Relaxed structures: Pnma Sr2Ge(001) on Fm-3m SrO(100)

2 cells of Sr2Ge(001) on 6 of SrO(100), with [010] along [001]; the film is strained by +0.2% and −4.8% in the plane and +1.6% along its normal. The learned potential PET-MAD placed the film on the substrate, for up to three pairs of terminations. DFT then relaxed up to 6 Å on each side of the interface, with the rest of the substrate held and the rest of the film rigid, and the same atoms of each slab alone.

The interface (20 Ge, 42 O and 82 Sr atoms), relaxed in r2SCAN+rVV10:
144
Lattice="3.6408 3.6408 0 -10.9224 10.9224 0 0 0 53.76" pbc="T T F"
Sr 0 0 6.63
Sr -3.641 3.641 6.63
Sr 0 3.641 6.63
Sr -7.282 7.282 6.63
Sr -3.641 7.282 6.63
Sr -7.282 10.922 6.63
O -1.821 5.457 6.701
O 1.819 5.457 6.701
O -5.462 9.098 6.701
O -1.821 9.098 6.701
O -9.103 12.738 6.701
O -5.462 12.738 6.701
O -0.001 0.001 9.182
Sr -1.82 1.822 9.181
Sr 1.821 1.822 9.181
O -3.642 3.642 9.182
O -0.001 3.642 9.182
Sr -5.461 5.463 9.181
Sr -1.82 5.463 9.181
O -7.283 7.283 9.182
O -3.642 7.283 9.182
Sr -9.102 9.104 9.181
Sr -5.461 9.104 9.181
O -7.283 10.924 9.182
Sr 0 0 11.762
O -1.82 1.82 11.762
O 1.82 1.82 11.762
Sr -3.641 3.641 11.762
Sr 0 3.641 11.762
O -5.461 5.461 11.762
O -1.82 5.461 11.762
Sr -7.282 7.282 11.762
Sr -3.641 7.282 11.762
O -9.102 9.102 11.762
O -5.461 9.102 11.762
Sr -7.282 10.922 11.762
O 0 0 14.336
Sr -1.82 1.82 14.336
Sr 1.82 1.82 14.336
O -3.641 3.641 14.336
O 0 3.641 14.336
Sr -5.461 5.461 14.336
Sr -1.82 5.461 14.336
O -7.282 7.282 14.336
O -3.641 7.282 14.336
Sr -9.102 9.102 14.336
Sr -5.461 9.102 14.336
O -7.282 10.922 14.336
Sr 0 0 16.911
O -1.82 1.82 16.911
O 1.82 1.82 16.911
Sr -3.641 3.641 16.911
Sr 0 3.641 16.911
O -5.461 5.461 16.911
O -1.82 5.461 16.911
Sr -7.282 7.282 16.911
Sr -3.641 7.282 16.911
O -9.102 9.102 16.911
O -5.461 9.102 16.911
Sr -7.282 10.922 16.911
Sr 1.829 1.829 19.425
Sr -1.829 9.093 19.425
O -0.1 3.605 19.504
Sr -1.88 5.422 19.5
Sr 1.767 5.386 19.503
O -0.025 7.209 19.523
O -3.651 7.255 19.479
O -7.246 7.382 19.504
Sr -9.063 9.162 19.5
Sr -5.386 9.156 19.504
O -10.896 10.933 19.479
O -7.209 10.948 19.524
O -1.859 9.035 21.764
O -9.035 12.782 21.764
Sr -0.099 3.411 22.003
Sr -0.185 7.229 22.033
Sr -7.051 7.38 22.003
Sr -7.229 11.108 22.034
O 1.598 5.325 22.112
Sr -3.659 7.243 22.139
O -5.325 9.325 22.112
Sr -10.884 10.941 22.139
O -1.954 5.302 22.315
O -8.943 9.236 22.319
Sr 1.259 4.762 24.598
Sr -4.763 9.663 24.598
Sr -2.584 5.007 25.068
Sr -8.649 9.864 25.066
Ge 0.508 1.573 25.224
Ge -5.215 6.772 25.224
Sr -2.692 8.099 26.915
Sr -8.101 13.611 26.915
Ge -0.297 6.121 27.02
Ge -6.121 11.219 27.02
Sr -0.81 2.83 27.818
Sr -6.471 8.092 27.818
Sr -3.655 5.411 29.195
Sr -9.057 10.931 29.194
Ge 2.231 3.218 29.958
Ge -3.23 8.68 29.958
Sr -0.005 5.466 30.167
Sr -5.466 10.927 30.167
Sr -0.112 1.924 31.711
Sr -5.574 7.385 31.711
Ge -2.348 4.171 31.921
Ge -7.809 9.632 31.921
Sr -1.963 7.404 32.668
Sr -7.424 12.866 32.668
Sr 0.773 4.675 34.074
Sr -4.688 10.136 34.074
Ge 0.387 1.438 34.817
Ge -5.074 6.899 34.817
Sr -2.839 4.656 35.027
Sr -8.3 10.117 35.027
Sr 2.727 2.737 36.574
Sr -2.734 8.198 36.574
Ge -0.496 5.952 36.782
Ge -5.957 11.413 36.782
Sr -0.885 2.713 37.531
Sr -6.347 8.175 37.531
Sr -3.62 5.443 38.935
Sr -9.081 10.904 38.935
Ge 2.231 3.218 39.683
Ge -3.23 8.68 39.683
Sr -0.005 5.466 39.892
Sr -5.466 10.927 39.892
Sr -0.112 1.924 41.436
Sr -5.574 7.385 41.436
Ge -2.348 4.171 41.646
Ge -7.809 9.632 41.646
Sr -1.963 7.404 42.392
Sr -7.424 12.866 42.392
Sr 0.811 4.643 43.805
Sr -4.651 10.104 43.805
Ge 0.336 1.479 44.633
Ge -5.125 6.941 44.633
Sr -2.899 4.709 44.697
Sr -8.36 10.17 44.697
Ge -0.445 5.897 46.349
Ge -5.907 11.358 46.349
Sr -2.628 8.078 46.447
Sr -8.09 13.539 46.447
Sr -1.184 3 47.197
Sr -6.645 8.462 47.197

The strained slab of Pnma Sr2Ge(001) alone (20 Ge and 40 Sr atoms), relaxed in r2SCAN+rVV10:
60
Lattice="3.6408 3.6408 0 -10.9224 10.9224 0 0 0 35.84" pbc="T T F"
Sr 1.075 4.384 6.511
Sr -4.386 9.845 6.513
Sr -2.94 4.758 7.291
Sr -8.402 10.22 7.291
Ge 0.324 1.495 7.377
Ge -5.137 6.955 7.377
Sr -2.689 8.147 9.028
Sr -8.151 13.61 9.028
Ge -0.457 5.916 9.079
Ge -5.919 11.378 9.079
Sr -0.936 2.755 9.915
Sr -6.397 8.216 9.915
Sr -3.639 5.454 11.332
Sr -9.1 10.915 11.331
Ge 2.23 3.219 12.078
Ge -3.231 8.68 12.078
Sr -0.006 5.467 12.288
Sr -5.467 10.928 12.288
Sr -0.113 1.925 13.832
Sr -5.574 7.386 13.832
Ge -2.349 4.172 14.042
Ge -7.81 9.633 14.042
Sr -1.963 7.405 14.788
Sr -7.424 12.867 14.788
Sr 0.772 4.675 16.194
Sr -4.689 10.136 16.194
Ge 0.386 1.439 16.937
Ge -5.075 6.9 16.937
Sr -2.84 4.657 17.148
Sr -8.301 10.118 17.148
Sr 2.726 2.737 18.694
Sr -2.735 8.199 18.694
Ge -0.496 5.952 18.902
Ge -5.957 11.414 18.902
Sr -0.886 2.714 19.651
Sr -6.347 8.175 19.651
Sr -3.62 5.443 21.056
Sr -9.082 10.905 21.056
Ge 2.23 3.219 21.803
Ge -3.231 8.68 21.803
Sr -0.006 5.467 22.012
Sr -5.467 10.928 22.012
Sr -0.113 1.925 23.556
Sr -5.574 7.386 23.556
Ge -2.349 4.172 23.766
Ge -7.81 9.633 23.766
Sr -1.963 7.405 24.513
Sr -7.424 12.867 24.513
Sr 0.81 4.644 25.926
Sr -4.651 10.105 25.926
Ge 0.336 1.48 26.753
Sr -2.899 4.71 26.817
Ge -5.126 6.941 26.753
Sr -8.361 10.171 26.817
Ge -0.446 5.898 28.47
Ge -5.907 11.359 28.47
Sr -2.629 8.079 28.568
Sr -8.09 13.54 28.568
Sr -1.185 3.001 29.317
Sr -6.646 8.462 29.317
